Relaxed point defects in Zn2ScSbO6 (R3)

Each is one defect in a periodic cell, named by the atoms that it adds and removes. Nearby atoms may have rearranged, and its site needn't be the most stable one. Unless it was free, the lattice is the bulk crystal's, which may come from another functional.

O in place of one Sc atom (O49Sb8Sc7Zn16, charge -3), loosely relaxed in r2SCAN:
80
Lattice="-5.2301 -9.0588 0 -10.4602 0 0 -5.2301 -3.0196 -9.359" pbc="T T T"
Zn -5.237 -3.005 -9.09
Sb -18.311 -10.564 -8.869
Sb -13.108 -10.553 -8.917
Sb -15.679 -6.035 -8.886
Sb -10.464 -6.012 -8.85
O -11.481 -10.649 -7.928
O -13.805 -9.014 -7.861
O -16.668 -7.426 -7.854
O -5.935 -4.551 -7.928
O -14.028 -2.843 -7.904
O -16.611 -10.726 -7.847
O -8.549 -9.01 -7.844
O -11.399 -7.443 -7.823
O -14.002 -6.179 -7.834
O -8.767 -6.12 -7.786
O -11.246 -4.509 -7.809
O -8.833 -2.87 -7.843
Zn -10.461 -9.156 -7.275
Zn -15.7 -9.065 -7.228
Zn -7.709 -4.442 -7.217
Zn -13.322 -4.418 -7.091
Sc -13.056 -7.499 -6.487
Sc -7.862 -7.548 -6.464
Sc -10.456 -3.081 -6.46
O -14.88 -10.451 -5.473
O -9.577 -10.192 -5.509
O -17.187 -9.026 -5.471
O -14.835 -7.754 -5.465
O -7.271 -3.418 -5.521
O -5.321 -2.267 -5.52
Zn -12.859 -10.638 -5.364
O -11.966 -8.939 -5.449
O -9.585 -7.698 -5.366
O -12.31 -5.989 -5.357
O -7.178 -6.007 -5.369
O -14.546 -4.644 -5.363
O -12.242 -3.261 -5.448
O -9.565 -4.511 -5.323
Zn -15.746 -6.064 -4.891
Zn -10.483 -6.088 -4.782
Zn -12.967 -1.553 -4.791
Sb -15.614 -9.081 -4.2
Sb -7.946 -4.59 -4.16
Sb -10.455 -8.981 -4.123
Sb -13.042 -4.587 -4.145
Zn -5.234 -3.078 -3.757
O -13.978 -9.225 -3.158
O -5.867 -7.512 -3.211
O -6.182 -4.689 -3.225
O -3.312 -2.965 -3.237
O -11.442 -1.379 -3.217
O -8.754 -9.176 -3.137
O -11.206 -7.478 -3.135
O -8.829 -5.989 -3.113
O -11.377 -4.649 -3.105
O -8.57 -3.088 -3.06
O -6.116 -1.34 -3.129
O -13.97 -5.903 -3.016
Zn -7.732 -7.57 -2.56
Zn -13.118 -7.597 -2.481
Zn -10.463 -2.956 -2.518
Sc -5.203 -5.963 -1.758
Sc -7.793 -1.563 -1.822
Sc -10.468 -6.023 -1.742
Sc -2.68 -1.522 -1.743
O -7.075 -6.201 -0.851
O -12.335 -8.879 -0.831
O -7.122 -8.907 -0.806
O -14.651 -7.462 -0.75
O -12.014 -3.004 -0.822
O -9.632 -1.715 -0.807
O -9.462 -7.496 -0.739
O -12.222 -6.203 -0.706
O -9.715 -4.431 -0.713
O -4.479 -4.413 -0.656
O -6.814 -2.939 -0.677
O -4.354 -1.636 -0.637
Zn -10.507 -9.058 -0.085
Zn -13.073 -4.52 -0.094
Zn -7.824 -4.508 -0.131

O in place of one Sc atom (O49Sb8Sc7Zn16, charge -5), loosely relaxed in r2SCAN:
80
Lattice="-5.2301 -9.0588 0 -10.4602 0 0 -5.2301 -3.0196 -9.359" pbc="T T T"
O -13.801 -3.594 -9.056
Sb -18.286 -10.716 -8.857
Sb -13.05 -10.56 -8.852
Sb -15.767 -6.167 -8.943
Sb -10.473 -5.987 -8.8
O -11.379 -10.829 -7.968
O -16.524 -10.723 -7.881
O -8.559 -8.912 -7.924
O -14.098 -6.223 -7.852
O -5.798 -4.561 -7.938
O -11.118 -4.403 -7.896
O -13.744 -9.055 -7.778
O -16.671 -7.464 -7.778
O -11.473 -7.35 -7.826
O -8.782 -6.057 -7.761
O -8.773 -2.906 -7.846
Zn -15.658 -9.065 -7.227
Zn -14.235 -4.176 -7.211
O -19.057 -11.264 -7.136
Zn -7.562 -4.341 -7.131
Zn -10.137 -9.775 -7.022
Sc -7.93 -7.505 -6.497
Sc -10.477 -3.1 -6.465
Sc -13.013 -7.479 -6.443
O -17.284 -8.997 -5.474
O -7.155 -3.241 -5.454
O -14.966 -10.43 -5.424
O -14.88 -7.728 -5.422
O -7.138 -5.895 -5.429
O -14.601 -4.54 -5.352
Zn -18.372 -10.641 -5.345
O -12.079 -8.955 -5.331
O -9.587 -7.745 -5.337
O -12.314 -5.958 -5.3
O -9.505 -4.486 -5.317
O -9.82 -10.423 -5.181
O -12.099 -3.212 -5.229
Zn -13.036 -10.593 -4.765
Zn -10.45 -6.082 -4.755
Zn -15.727 -6.016 -4.829
Sb -15.734 -9.052 -4.198
Sb -7.867 -4.503 -4.163
Sb -10.499 -9.038 -4.079
Sb -13.078 -4.535 -4.138
O -5.979 -7.49 -3.19
O -11.181 -7.421 -3.198
O -11.502 -1.339 -3.194
O -14.098 -9.188 -3.094
O -14.031 -5.926 -3.075
O -8.813 -5.9 -3.123
O -6.169 -4.673 -3.148
O -3.389 -3.068 -3.071
O -8.542 -2.977 -3.127
O -6.316 -1.337 -3.073
O -8.879 -9.135 -2.966
O -11.421 -4.653 -3.031
Zn -10.472 -2.972 -2.753
Zn -5.312 -2.961 -2.552
Zn -13.077 -7.561 -2.538
Zn -7.855 -7.537 -2.513
Sc -2.633 -1.554 -1.827
Sc -10.504 -6.069 -1.714
Sc -5.234 -6.022 -1.744
Sc -7.954 -1.398 -1.535
O -9.919 -2.001 -1.075
O -12.092 -8.69 -1.03
O -7.125 -8.923 -0.81
O -7.045 -6.198 -0.773
O -4.41 -1.724 -0.782
O -9.379 -7.476 -0.714
O -14.645 -7.435 -0.728
O -12.251 -6.221 -0.69
O -4.59 -4.376 -0.72
O -12.202 -3.066 -0.669
O -6.8 -2.925 -0.745
O -9.702 -4.588 -0.634
Zn -10.394 -9.082 -0.1
Zn -2.745 -4.631 -0.11
Zn -10.508 -0.062 -0.084
Zn -7.803 -4.486 -0.03

O in place of one Sc atom (O49Sb8Sc7Zn16, charge +2, atomic moments summing to 2.7 μB), loosely relaxed in r2SCAN:
80
Lattice="-5.2301 -9.0588 0 -10.4602 0 0 -5.2301 -3.0196 -9.359" pbc="T T T"
Zn -5.213 -3.017 -9.092
Sb -18.287 -10.565 -8.873
Sb -13.096 -10.56 -8.919
Sb -15.689 -6.057 -8.869
Sb -10.445 -6.018 -8.854
O -11.386 -10.713 -7.959
O -16.583 -10.702 -7.885
O -13.782 -9.033 -7.86
O -16.666 -7.444 -7.865
O -11.434 -7.407 -7.854
O -11.17 -4.487 -7.85
O -5.94 -4.518 -7.925
O -13.975 -2.9 -7.93
O -8.831 -2.901 -7.904
O -8.581 -9.052 -7.825
O -13.997 -6.181 -7.842
O -8.751 -6.16 -7.848
Zn -10.502 -9.086 -7.338
Zn -13.091 -4.485 -7.33
Zn -7.757 -4.479 -7.264
Zn -15.683 -9.06 -7.228
Sc -13.087 -7.542 -6.487
Sc -7.835 -7.547 -6.47
Sc -10.453 -2.999 -6.481
O -7.378 -3.244 -5.57
O -4.997 -3.14 -5.578
O -14.957 -10.386 -5.47
O -11.911 -9.107 -5.54
O -9.656 -7.843 -5.463
O -12.392 -5.86 -5.451
O -14.648 -4.321 -5.53
O -4.367 -1.992 -5.532
O -17.235 -8.994 -5.445
O -14.858 -7.687 -5.449
O -7.129 -5.883 -5.442
O -9.446 -4.474 -5.392
O -12.205 -3.209 -5.403
Zn -10.479 -6.075 -4.854
Zn -13.091 -10.541 -4.842
Zn -18.148 -10.572 -4.696
Zn -5.279 -6.043 -4.75
Sb -15.667 -9.021 -4.189
Sb -10.546 -8.977 -4.106
Sb -7.901 -4.59 -4.119
Sb -12.975 -4.503 -4.117
O -8.797 -9.298 -3.295
O -6.201 -1.435 -3.269
O -13.955 -9.194 -3.226
O -5.945 -7.494 -3.188
O -11.259 -7.441 -3.209
O -8.854 -6.018 -3.192
O -14.092 -5.864 -3.24
O -6.141 -4.647 -3.242
O -3.316 -2.993 -3.173
O -11.42 -1.36 -3.179
O -11.315 -4.673 -3.148
O -8.556 -3.011 -3.123
Zn -7.831 -7.623 -2.541
Zn -13.157 -7.505 -2.493
Zn -10.45 -2.98 -2.539
Zn -5.217 -3.024 -2.479
Sc -7.861 -1.474 -1.763
Sc -5.263 -6.052 -1.743
Sc -10.462 -6.02 -1.74
Sc -2.577 -1.514 -1.718
O -12.302 -8.874 -0.848
O -7.098 -8.889 -0.82
O -14.649 -7.524 -0.77
O -9.41 -7.521 -0.825
O -12.299 -6.204 -0.796
O -7.067 -6.185 -0.815
O -9.69 -4.362 -0.775
O -4.51 -4.384 -0.768
O -11.987 -3.008 -0.818
O -6.765 -2.926 -0.775
O -4.401 -1.698 -0.79
O -9.668 -1.62 -0.729
Zn -10.464 -9.065 -0.128
Zn -13.093 -4.51 -0.137
Zn -7.812 -4.488 -0.147

O in place of one Sc atom (O49Sb8Sc7Zn16, charge -2, atomic moments summing to 0.9 μB), loosely relaxed in r2SCAN:
80
Lattice="-5.2301 -9.0588 0 -10.4602 0 0 -5.2301 -3.0196 -9.359" pbc="T T T"
Zn -5.225 -3.013 -9.08
Sb -18.29 -10.551 -8.893
Sb -13.082 -10.555 -8.875
Sb -15.689 -6.044 -8.891
Sb -10.435 -6.039 -8.861
O -16.6 -10.713 -7.861
O -11.438 -10.69 -7.912
O -13.805 -9.009 -7.854
O -8.535 -9.013 -7.855
O -16.671 -7.437 -7.873
O -13.995 -6.193 -7.857
O -5.934 -4.556 -7.933
O -13.979 -2.867 -7.925
O -11.37 -7.449 -7.807
O -8.739 -6.107 -7.826
O -11.194 -4.505 -7.829
O -8.83 -2.883 -7.841
Zn -13.139 -4.476 -7.325
Zn -10.415 -9.254 -7.157
Zn -15.701 -9.056 -7.232
Zn -7.664 -4.38 -7.15
Sc -13.052 -7.541 -6.501
Sc -7.885 -7.502 -6.486
Sc -10.451 -3.04 -6.473
O -14.956 -10.426 -5.46
O -17.22 -8.968 -5.471
O -14.617 -4.585 -5.523
O -4.956 -3.428 -5.497
O -12.282 -3.222 -5.454
O -9.66 -10.215 -5.448
O -12.006 -8.938 -5.436
O -14.852 -7.724 -5.444
O -9.606 -7.616 -5.384
O -12.401 -5.882 -5.43
O -7.154 -5.886 -5.44
O -9.524 -4.475 -5.359
O -7.233 -3.226 -5.42
Zn -18.297 -10.549 -4.927
Zn -13.033 -10.523 -4.892
Zn -10.527 -6.027 -4.823
Zn -5.328 -6.125 -4.742
Sb -15.68 -9.068 -4.192
Sb -10.434 -8.967 -4.175
Sb -7.935 -4.538 -4.159
Sb -12.999 -4.527 -4.128
Zn -5.276 -2.994 -3.432
O -13.99 -9.235 -3.201
O -11.219 -7.467 -3.174
O -5.91 -7.503 -3.191
O -14.043 -5.888 -3.17
O -6.171 -4.706 -3.22
O -3.34 -2.994 -3.221
O -11.478 -1.38 -3.222
O -6.215 -1.342 -3.227
O -8.799 -9.148 -3.09
O -8.81 -5.945 -3.126
O -11.342 -4.655 -3.145
O -8.58 -3.034 -3.065
Zn -13.122 -7.575 -2.523
Zn -7.781 -7.551 -2.506
Zn -10.47 -2.942 -2.494
Sc -10.443 -6.042 -1.755
Sc -7.818 -1.538 -1.754
Sc -2.663 -1.487 -1.75
Sc -5.214 -5.983 -1.715
O -11.999 -2.999 -0.854
O -12.302 -8.883 -0.837
O -7.119 -8.898 -0.792
O -14.617 -7.48 -0.796
O -12.237 -6.199 -0.771
O -7.057 -6.198 -0.817
O -9.626 -1.696 -0.782
O -9.428 -7.478 -0.73
O -9.717 -4.419 -0.742
O -4.462 -4.419 -0.693
O -6.807 -2.944 -0.678
O -4.379 -1.66 -0.695
Zn -10.461 -9.057 -0.112
Zn -13.057 -4.512 -0.103
Zn -7.833 -4.511 -0.132

O in place of one Sc atom (O49Sb8Sc7Zn16, charge -4, atomic moments summing to 0.9 μB), loosely relaxed in r2SCAN:
80
Lattice="-5.2301 -9.0588 0 -10.4602 0 0 -5.2301 -3.0196 -9.359" pbc="T T T"
Sb -18.288 -10.666 -8.861
Sb -13.075 -10.563 -8.86
Sb -15.759 -6.146 -8.939
O -13.755 -3.567 -8.907
Sb -10.466 -6.003 -8.807
O -11.399 -10.816 -7.974
O -16.565 -10.731 -7.867
O -8.567 -8.963 -7.891
O -5.8 -4.546 -7.934
O -11.099 -4.42 -7.899
O -13.762 -9.038 -7.8
O -16.684 -7.465 -7.807
O -11.474 -7.375 -7.839
O -14.106 -6.191 -7.83
O -8.763 -6.089 -7.787
O -8.782 -2.907 -7.844
Zn -15.672 -9.068 -7.224
Zn -14.252 -4.219 -7.166
O -19.135 -11.298 -7.139
Zn -7.562 -4.329 -7.119
Zn -10.249 -9.668 -7.023
Sc -7.915 -7.497 -6.476
Sc -10.473 -3.109 -6.467
Sc -13.021 -7.481 -6.446
O -17.278 -9.01 -5.482
O -14.962 -10.431 -5.443
O -12.045 -8.964 -5.371
O -14.877 -7.733 -5.429
O -7.133 -5.9 -5.42
O -7.145 -3.243 -5.443
Zn -18.368 -10.649 -5.268
O -9.59 -7.728 -5.344
O -12.319 -5.967 -5.296
O -14.611 -4.543 -5.336
O -9.494 -4.485 -5.319
O -12.121 -3.224 -5.264
O -9.799 -10.401 -5.229
Zn -13.031 -10.588 -4.801
Zn -10.452 -6.069 -4.761
Zn -15.724 -6.033 -4.792
Sb -15.723 -9.063 -4.205
Sb -7.863 -4.503 -4.154
Sb -10.485 -9.029 -4.088
Sb -13.069 -4.54 -4.134
O -5.961 -7.503 -3.19
O -11.185 -7.434 -3.183
O -11.496 -1.352 -3.204
O -14.073 -9.202 -3.12
O -14.036 -5.926 -3.075
O -8.812 -5.903 -3.119
O -6.164 -4.681 -3.138
O -3.379 -3.053 -3.097
O -8.54 -2.977 -3.11
O -6.3 -1.348 -3.102
O -8.866 -9.134 -2.986
O -11.41 -4.646 -3.039
Zn -10.463 -2.961 -2.708
Zn -13.082 -7.565 -2.554
Zn -5.292 -2.973 -2.566
Zn -7.841 -7.536 -2.519
Sc -2.636 -1.544 -1.829
Sc -10.494 -6.054 -1.721
Sc -5.234 -6.03 -1.735
Sc -7.918 -1.428 -1.581
O -12.146 -8.718 -1.017
O -9.874 -1.915 -1.032
O -7.144 -8.919 -0.817
O -7.057 -6.212 -0.789
O -4.417 -1.738 -0.8
O -14.65 -7.478 -0.722
O -9.416 -7.48 -0.705
O -12.256 -6.206 -0.693
O -9.691 -4.537 -0.661
O -4.571 -4.398 -0.71
O -12.162 -3.05 -0.702
O -6.8 -2.933 -0.746
Zn -2.721 -4.598 -0.086
Zn -0.065 -0.055 -0.081
Zn -5.183 -0.042 -0.108
Zn -7.797 -4.502 -0.041

O in place of one Sb atom (O49Sb7Sc8Zn16, charge +1, atomic moments summing to 3.5 μB), loosely relaxed in r2SCAN:
80
Lattice="-5.2301 -9.0588 0 -10.4602 0 0 -5.2301 -3.0196 -9.359" pbc="T T T"
Sb -18.305 -10.58 -8.871
Sb -13.083 -10.546 -8.853
Sb -15.677 -6.048 -8.892
O -16.604 -10.811 -7.872
O -8.571 -9.02 -7.871
O -16.634 -7.448 -7.858
O -13.98 -6.222 -7.89
O -8.337 -6.209 -7.93
O -10.662 -6.027 -7.941
O -5.892 -4.501 -7.87
O -8.878 -2.927 -7.916
O -11.402 -10.716 -7.833
O -13.798 -9.027 -7.811
O -11.423 -7.164 -7.799
O -14.052 -2.892 -7.844
O -11.309 -4.855 -7.727
Zn -15.712 -9.118 -7.278
Zn -7.808 -4.47 -7.226
Zn -10.402 -9.136 -7.141
Zn -13.265 -4.548 -7.124
Sc -5.247 -3.011 -6.451
Sc -7.805 -7.584 -6.397
Sc -13.194 -7.548 -6.372
Sc -10.41 -2.968 -6.395
O -14.907 -10.405 -5.457
O -9.718 -10.407 -5.497
O -17.198 -9.085 -5.499
O -11.976 -8.98 -5.542
O -9.651 -7.72 -5.489
O -14.616 -4.496 -5.466
O -9.409 -4.523 -5.491
O -12.25 -3.257 -5.495
O -7.078 -3.242 -5.53
O -14.926 -7.683 -5.397
O -12.381 -5.95 -5.371
O -7.118 -5.924 -5.407
Zn -18.314 -10.598 -4.805
Zn -13.018 -10.559 -4.82
Zn -10.477 -6.044 -4.765
Zn -5.27 -5.979 -4.784
Sb -15.703 -9.061 -4.178
Sb -10.46 -9.056 -4.199
Sb -13.081 -4.517 -4.154
Sb -7.856 -4.524 -4.183
O -6.256 -1.395 -3.291
O -8.748 -9.205 -3.249
O -14.001 -9.149 -3.201
O -6.014 -7.556 -3.163
O -11.164 -7.52 -3.175
O -8.831 -5.907 -3.163
O -11.383 -4.675 -3.174
O -6.144 -4.66 -3.208
O -8.61 -2.969 -3.239
O -3.36 -2.946 -3.238
O -11.442 -1.401 -3.203
O -14.056 -5.891 -3.111
Zn -7.913 -7.566 -2.565
Zn -13.063 -7.525 -2.529
Zn -10.475 -3.007 -2.543
Zn -5.261 -2.996 -2.235
Sc -5.309 -6.137 -1.803
Sc -10.465 -6.011 -1.758
Sc -7.862 -1.472 -1.825
Sc -2.64 -1.519 -1.781
O -4.288 -4.49 -1.119
O -6.828 -2.976 -1.005
O -4.454 -1.644 -0.967
O -12.319 -8.925 -0.762
O -7.123 -8.88 -0.777
O -14.627 -7.529 -0.776
O -9.369 -7.474 -0.794
O -9.675 -4.389 -0.773
O -11.967 -2.988 -0.823
O -9.627 -1.696 -0.781
O -12.247 -6.22 -0.739
O -6.979 -6.137 -0.634
Zn -10.418 -9.101 -0.256
Zn -15.707 -9.075 -0.157
Zn -7.78 -4.409 -0.169
Zn -2.649 -4.498 -0.105

O in place of one Sb atom (O49Sb7Sc8Zn16, charge +3, atomic moments summing to 3.4 μB), loosely relaxed in r2SCAN:
80
Lattice="-5.2301 -9.0588 0 -10.4602 0 0 -5.2301 -3.0196 -9.359" pbc="T T T"
Sb -18.306 -10.59 -8.855
Sb -15.694 -6.046 -8.862
Sb -13.063 -10.548 -8.845
O -10.746 -6.048 -8.218
O -16.597 -10.8 -7.865
O -8.57 -8.999 -7.9
O -13.957 -6.211 -7.909
O -8.431 -6.186 -7.949
O -5.916 -4.487 -7.854
O -8.875 -2.929 -7.92
O -11.386 -10.704 -7.824
O -13.782 -9.003 -7.832
O -16.645 -7.435 -7.829
O -11.39 -7.182 -7.801
O -11.269 -4.871 -7.786
O -14.068 -2.895 -7.84
Zn -15.706 -9.105 -7.279
Zn -7.815 -4.467 -7.219
Zn -10.387 -9.133 -7.11
Zn -13.24 -4.539 -7.102
Sc -7.795 -7.578 -6.385
Sc -13.177 -7.546 -6.363
Sc -10.408 -2.964 -6.384
Sc -5.247 -3.011 -6.42
O -14.908 -10.39 -5.471
O -9.717 -10.403 -5.469
O -17.226 -9.089 -5.477
O -11.986 -9.001 -5.504
O -9.651 -7.734 -5.482
O -9.4 -4.521 -5.503
O -12.254 -3.266 -5.522
O -7.073 -3.23 -5.5
O -14.924 -7.686 -5.407
O -12.377 -5.937 -5.383
O -7.106 -5.912 -5.425
O -14.62 -4.487 -5.448
Zn -13.034 -10.568 -4.802
Zn -10.477 -6.043 -4.783
Zn -13.083 -1.563 -4.816
Zn -5.253 -5.987 -4.749
Sb -15.698 -9.054 -4.19
Sb -10.463 -9.054 -4.177
Sb -13.067 -4.517 -4.16
Sb -7.866 -4.54 -4.193
O -13.986 -9.156 -3.209
O -8.775 -9.217 -3.166
O -6.008 -7.551 -3.173
O -11.179 -7.515 -3.171
O -8.845 -5.907 -3.175
O -11.372 -4.667 -3.18
O -6.177 -4.685 -3.187
O -8.565 -2.956 -3.225
O -3.316 -2.929 -3.243
O -11.398 -1.424 -3.208
O -6.226 -1.392 -3.216
O -14.077 -5.867 -3.122
Zn -13.073 -7.497 -2.539
Zn -7.916 -7.544 -2.537
Zn -10.432 -3.046 -2.509
Zn -5.21 -3.022 -2.389
Sc -5.302 -6.161 -1.783
Sc -10.476 -6.026 -1.768
Sc -2.491 -1.484 -1.805
Sc -7.901 -1.414 -1.83
O -4.295 -4.441 -1.145
O -6.859 -3.147 -1.12
O -4.471 -1.54 -1.051
O -7.086 -8.882 -0.76
O -14.603 -7.544 -0.786
O -9.351 -7.455 -0.786
O -9.741 -4.376 -0.783
O -12.023 -2.991 -0.754
O -9.667 -1.706 -0.793
O -12.312 -8.972 -0.71
O -12.257 -6.238 -0.746
O -6.987 -6.156 -0.66
Zn -10.417 -9.004 -0.163
Zn -15.684 -9.064 -0.083
Zn -7.891 -4.505 -0.13
Zn -2.661 -4.53 -0.066

O in place of one Sb atom (O49Sb7Sc8Zn16, charge -1, atomic moments summing to 1.8 μB), loosely relaxed in r2SCAN:
80
Lattice="-5.2301 -9.0588 0 -10.4602 0 0 -5.2301 -3.0196 -9.359" pbc="T T T"
Sb -18.275 -10.563 -8.858
Sb -13.099 -10.58 -8.876
Sb -15.715 -6.045 -8.864
O -10.34 -6.277 -8.143
O -11.394 -10.738 -7.871
O -13.717 -8.976 -7.875
O -8.549 -9.027 -7.852
O -13.984 -6.215 -7.886
O -14.077 -2.878 -7.856
O -16.633 -10.61 -7.785
O -16.696 -7.407 -7.825
O -8.955 -6.317 -7.767
O -5.994 -4.53 -7.831
O -11.291 -4.204 -7.814
O -8.814 -2.917 -7.849
O -11.111 -7.366 -7.719
Zn -15.632 -9.012 -7.254
Zn -13.086 -4.542 -7.332
Zn -10.387 -9.192 -7.156
Zn -7.888 -4.516 -7.14
Sc -7.823 -7.641 -6.38
Sc -13.11 -7.512 -6.414
Sc -5.235 -3.055 -6.446
Sc -10.508 -2.983 -6.431
O -14.908 -10.363 -5.487
O -9.742 -10.413 -5.484
O -11.982 -8.973 -5.501
O -14.905 -7.72 -5.498
O -12.319 -5.883 -5.471
O -7.142 -5.892 -5.476
O -14.618 -4.509 -5.496
O -9.393 -4.492 -5.47
O -7.041 -3.208 -5.468
O -17.26 -9.049 -5.404
O -9.603 -7.73 -5.377
O -12.253 -3.171 -5.359
Zn -13.043 -10.55 -4.803
Zn -15.718 -6.024 -4.781
Zn -10.46 -6.035 -4.781
Zn -7.887 -10.585 -4.734
Sb -15.681 -9.069 -4.194
Sb -10.464 -9.07 -4.159
Sb -13.098 -4.531 -4.186
Sb -7.849 -4.51 -4.172
O -14.059 -5.988 -3.271
O -13.991 -9.172 -3.209
O -8.731 -9.204 -3.222
O -11.18 -7.521 -3.169
O -5.956 -7.524 -3.221
O -11.401 -4.718 -3.167
O -6.147 -4.67 -3.206
O -8.627 -2.967 -3.233
O -3.372 -2.991 -3.192
O -11.39 -1.4 -3.164
O -6.243 -1.392 -3.225
O -8.814 -5.908 -3.149
Zn -7.835 -7.554 -2.554
Zn -10.485 -3.063 -2.555
Zn -13.073 -7.545 -2.503
Zn -5.239 -3.067 -2.046
Sc -5.217 -6.049 -1.78
Sc -7.855 -1.503 -1.788
Sc -2.605 -1.526 -1.788
Sc -10.462 -6.085 -1.74
O -4.428 -4.518 -0.956
O -4.386 -1.642 -0.991
O -6.897 -2.974 -0.945
O -12.331 -8.895 -0.772
O -7.108 -8.898 -0.797
O -14.602 -7.51 -0.775
O -12.252 -6.211 -0.762
O -7.054 -6.228 -0.774
O -9.748 -4.398 -0.766
O -9.457 -7.561 -0.717
O -12.045 -2.989 -0.735
O -9.666 -1.692 -0.743
Zn -7.805 -4.476 -0.254
Zn -2.717 -4.523 -0.183
Zn -15.692 -9.033 -0.141
Zn -5.266 -0.262 -0.043

O in place of one Sb atom (O49Sb7Sc8Zn16, charge -3), loosely relaxed in r2SCAN:
80
Lattice="-5.2301 -9.0588 0 -10.4602 0 0 -5.2301 -3.0196 -9.359" pbc="T T T"
Sb -18.29 -10.569 -8.88
Sb -13.124 -10.554 -8.879
Sb -15.663 -6.049 -8.897
O -11.399 -10.778 -7.893
O -8.551 -9.028 -7.854
O -11.687 -7.749 -7.851
O -16.759 -7.367 -7.884
O -5.927 -4.505 -7.878
O -16.633 -10.747 -7.824
O -13.935 -9.127 -7.808
O -14.021 -6.158 -7.833
O -8.832 -5.988 -7.803
O -10.331 -5.886 -7.767
O -10.961 -4.489 -7.813
O -13.984 -2.936 -7.847
O -8.805 -2.886 -7.838
Zn -10.459 -9.072 -7.373
Zn -15.799 -9.016 -7.251
Zn -12.962 -4.586 -7.245
Zn -7.781 -4.434 -7.185
Sc -13.073 -7.623 -6.505
Sc -5.195 -3.026 -6.47
Sc -7.89 -7.544 -6.44
Sc -10.402 -2.959 -6.403
O -9.735 -10.403 -5.522
O -17.253 -9.035 -5.516
O -14.957 -7.737 -5.516
O -9.669 -7.721 -5.473
O -12.349 -5.874 -5.511
O -7.132 -5.912 -5.451
O -14.646 -4.479 -5.46
O -12.243 -3.222 -5.492
O -7.023 -3.237 -5.486
O -14.915 -10.423 -5.416
O -12.066 -9.007 -5.37
O -9.404 -4.46 -5.411
Zn -10.481 -6.031 -4.852
Zn -18.326 -10.592 -4.811
Zn -15.703 -6.03 -4.798
Zn -7.81 -1.535 -4.749
Sb -10.47 -9.073 -4.2
Sb -15.695 -9.044 -4.217
Sb -13.091 -4.533 -4.203
Sb -7.835 -4.53 -4.159
O -8.716 -9.173 -3.3
O -14.041 -5.995 -3.27
O -14.032 -9.158 -3.181
O -11.152 -7.505 -3.183
O -5.978 -7.537 -3.218
O -8.833 -5.922 -3.177
O -11.388 -4.699 -3.193
O -6.159 -4.705 -3.197
O -8.61 -2.966 -3.242
O -3.296 -2.988 -3.237
O -11.417 -1.394 -3.243
O -6.208 -1.386 -3.207
Zn -13.041 -7.559 -2.567
Zn -10.485 -3.021 -2.565
Zn -7.85 -7.546 -2.525
Zn -5.233 -3.025 -1.91
Sc -5.225 -6.037 -1.791
Sc -7.838 -1.508 -1.793
Sc -2.622 -1.508 -1.82
Sc -10.443 -6.034 -1.745
O -4.296 -1.585 -0.976
O -4.427 -4.551 -0.931
O -6.932 -2.904 -0.921
O -12.312 -8.9 -0.768
O -7.128 -8.896 -0.8
O -14.626 -7.529 -0.753
O -9.455 -7.536 -0.766
O -7.088 -6.26 -0.819
O -11.974 -2.992 -0.814
O -9.675 -1.684 -0.802
O -12.244 -6.204 -0.75
O -9.668 -4.42 -0.729
Zn -15.729 -9.063 -0.153
Zn -2.725 -4.437 -0.177
Zn -7.584 -4.439 -0.085
Zn -5.211 -0.189 -0.146

O in place of one Sb atom (O49Sb7Sc8Zn16, charge -5), loosely relaxed in r2SCAN:
80
Lattice="-5.2301 -9.0588 0 -10.4602 0 0 -5.2301 -3.0196 -9.359" pbc="T T T"
Zn -12.534 -7.373 -9.215
Sb -18.292 -10.541 -8.871
Sb -13.084 -10.531 -8.893
Sb -15.683 -6.088 -8.87
Zn -8.351 -4.692 -8.36
O -11.571 -4.087 -8.067
O -11.409 -10.752 -7.855
O -13.979 -6.246 -7.864
O -5.931 -4.532 -7.886
O -14.097 -2.861 -7.871
O -8.772 -2.851 -7.866
O -16.625 -10.659 -7.841
O -13.789 -9.075 -7.791
O -8.543 -9.093 -7.794
O -16.535 -7.475 -7.777
O -8.558 -6.422 -7.725
O -10.446 -4.91 -7.633
O -11.465 -7.569 -7.549
Zn -15.651 -9.114 -7.217
Zn -10.411 -9.132 -7.243
Zn -13.27 -4.548 -7.174
Sc -10.431 -3.115 -6.526
Sc -5.385 -3.098 -6.473
Sc -13.096 -7.626 -6.399
Sc -7.728 -7.553 -6.419
Zn -10.43 -6.198 -6.161
O -14.945 -10.46 -5.482
O -9.831 -10.434 -5.495
O -12.349 -5.881 -5.513
O -14.609 -4.481 -5.493
O -17.252 -9.134 -5.4
O -14.931 -7.763 -5.423
O -9.598 -7.796 -5.419
O -12.23 -3.212 -5.445
O -7.015 -3.228 -5.368
O -12.115 -9.029 -5.269
O -7.071 -6.032 -5.289
O -9.47 -4.528 -5.308
Zn -18.421 -10.635 -4.91
Zn -7.873 -1.589 -4.759
Zn -15.665 -6.021 -4.727
Sb -15.692 -9.121 -4.19
Sb -10.479 -9.049 -4.151
Sb -7.869 -4.602 -4.192
Sb -13.029 -4.544 -4.193
O -8.714 -9.215 -3.255
O -14.029 -5.997 -3.284
O -3.326 -2.973 -3.256
O -14.015 -9.229 -3.182
O -6.157 -4.724 -3.198
O -8.548 -2.973 -3.232
O -11.177 -7.58 -3.063
O -5.935 -7.624 -3.128
O -11.324 -1.464 -3.138
O -6.093 -1.374 -3.055
O -8.743 -5.915 -3.015
O -11.472 -4.634 -3.049
Zn -7.832 -7.57 -2.603
Zn -13.086 -7.585 -2.528
Zn -10.37 -3.094 -2.528
Zn -5.179 -2.966 -1.969
Sc -2.545 -1.538 -1.9
Sc -10.468 -6.014 -1.838
Sc -5.241 -6.007 -1.8
Sc -7.838 -1.558 -1.777
O -4.436 -4.498 -0.987
O -6.849 -2.898 -0.9
O -7.094 -8.881 -0.805
O -12.39 -8.84 -0.848
O -14.632 -7.492 -0.768
O -9.417 -7.485 -0.768
O -9.769 -4.352 -0.827
O -9.652 -1.7 -0.761
O -4.157 -1.528 -0.791
O -12.264 -6.16 -0.721
O -6.983 -6.16 -0.666
O -12.099 -2.922 -0.646
Zn -10.519 -9.118 -0.361
Zn -15.68 -9.061 -0.113
Zn -2.824 -4.473 -0.015
